Relaxed structures: Cs2CaI4

In Cs2CaI4, a fraction x of the I atoms was replaced by Cl. Every composition used one cell of 7 atoms with 4 of these sites, and the atoms and the lattice relaxed.

Cs2CaI4 (I4/mmm), relaxed in vdW-DF3-opt2 (Quantum ESPRESSO):
{"group": "I4/mmm", "cell": {"a": 6.014, "c": 18.943}, "sites": [["Ca", "2a", 0, 0, 0], ["Cs", "4e", 0, 0, 0.3608], ["I", "4c", 0, 0.5, 0], ["I", "4e", 0, 0, 0.1638]]}

Cs2CaI4 (I4/mmm), relaxed in LDA (CP2K):
{"group": "I4/mmm", "cell": {"a": 5.923, "c": 18.613}, "sites": [["Ca", "2a", 0, 0, 0], ["Cs", "4e", 0, 0, 0.3613], ["I", "4c", 0, 0.5, 0], ["I", "4e", 0, 0, 0.1635]]}

Cs2CaI3Cl (Immm), relaxed in r2SCAN+D3(BJ) (our DFT code):
{"group": "Immm", "cell": {"a": 5.357, "b": 6.089, "c": 19.488}, "sites": [["Ca", "2a", 0, 0, 0], ["Cl", "2b", 0, 0.5, 0.5], ["Cs", "4i", 0, 0, 0.3573], ["I", "2d", 0, 0.5, 0], ["I", "4i", 0, 0, 0.1617]]}

Cs2CaI3Cl (Immm), relaxed in LDA (CP2K):
{"group": "Immm", "cell": {"a": 5.252, "b": 5.921, "c": 18.931}, "sites": [["Ca", "2a", 0, 0, 0], ["Cl", "2b", 0, 0.5, 0.5], ["Cs", "4i", 0, 0, 0.3584], ["I", "2d", 0, 0.5, 0], ["I", "4i", 0, 0, 0.1625]]}

Cs2CaI2Cl2 (I4/mmm), unstable to distortion according to a learned potential, relaxed in r2SCAN (our DFT code):
{"group": "I4/mmm", "cell": {"a": 6.206, "c": 17.065}, "sites": [["Ca", "2a", 0, 0, 0], ["Cl", "4e", 0, 0, 0.1569], ["Cs", "4e", 0, 0, 0.3532], ["I", "4c", 0, 0.5, 0]]}

Cs2CaI2Cl2 (I4/mmm), unstable to distortion according to a learned potential, relaxed in vdW-DF3-opt2 (Quantum ESPRESSO):
{"group": "I4/mmm", "cell": {"a": 6.09, "c": 16.888}, "sites": [["Ca", "2a", 0, 0, 0], ["Cl", "4e", 0, 0, 0.1581], ["Cs", "4e", 0, 0, 0.3534], ["I", "4c", 0, 0.5, 0]]}

Cs2CaI2Cl2 (I4/mmm), unstable to distortion according to a learned potential, relaxed in r2SCAN+D3(BJ) (our DFT code):
{"group": "I4/mmm", "cell": {"a": 6.148, "c": 16.996}, "sites": [["Ca", "2a", 0, 0, 0], ["Cl", "4e", 0, 0, 0.1574], ["Cs", "4e", 0, 0, 0.353], ["I", "4c", 0, 0.5, 0]]}

Cs2CaI2Cl2 (I4/mmm), unstable to distortion according to a learned potential, relaxed in LDA (CP2K):
{"group": "I4/mmm", "cell": {"a": 5.985, "c": 16.558}, "sites": [["Ca", "2a", 0, 0, 0], ["Cl", "4e", 0, 0, 0.1586], ["Cs", "4e", 0, 0, 0.3541], ["I", "4c", 0, 0.5, 0]]}

Cs2CaICl3 (Immm), unstable to distortion according to a learned potential, relaxed in r2SCAN+D3(BJ) (our DFT code):
{"group": "Immm", "cell": {"a": 5.38, "b": 6.021, "c": 17.478}, "sites": [["Ca", "2a", 0, 0, 0], ["Cl", "2b", 0, 0.5, 0.5], ["Cl", "4i", 0, 0, 0.156], ["Cs", "4i", 0, 0, 0.3487], ["I", "2d", 0, 0.5, 0]]}

Cs2CaICl3 (Immm), unstable to distortion according to a learned potential, relaxed in LDA (CP2K):
{"group": "Immm", "cell": {"a": 5.275, "b": 5.853, "c": 17.014}, "sites": [["Ca", "2a", 0, 0, 0], ["Cl", "2b", 0, 0.5, 0.5], ["Cl", "4i", 0, 0, 0.1572], ["Cs", "4i", 0, 0, 0.35], ["I", "2d", 0, 0.5, 0]]}

Cs2CaCl4 (I4/mmm), relaxed in vdW-DF3-opt2 (Quantum ESPRESSO):
{"group": "I4/mmm", "cell": {"a": 5.315, "c": 17.103}, "sites": [["Ca", "2a", 0, 0, 0], ["Cl", "4c", 0, 0.5, 0], ["Cl", "4e", 0, 0, 0.1588], ["Cs", "4e", 0, 0, 0.3567]]}

Cs2CaCl4 (I4/mmm), relaxed in r2SCAN+D3(BJ) (our DFT code):
{"group": "I4/mmm", "cell": {"a": 5.343, "c": 17.206}, "sites": [["Ca", "2a", 0, 0, 0], ["Cl", "4c", 0, 0.5, 0], ["Cl", "4e", 0, 0, 0.158], ["Cs", "4e", 0, 0, 0.3565]]}

Cs2CaCl4 (I4/mmm), relaxed in LDA (CP2K):
{"group": "I4/mmm", "cell": {"a": 5.225, "c": 16.751}, "sites": [["Ca", "2a", 0, 0, 0], ["Cl", "4c", 0, 0.5, 0], ["Cl", "4e", 0, 0, 0.1592], ["Cs", "4e", 0, 0, 0.3575]]}
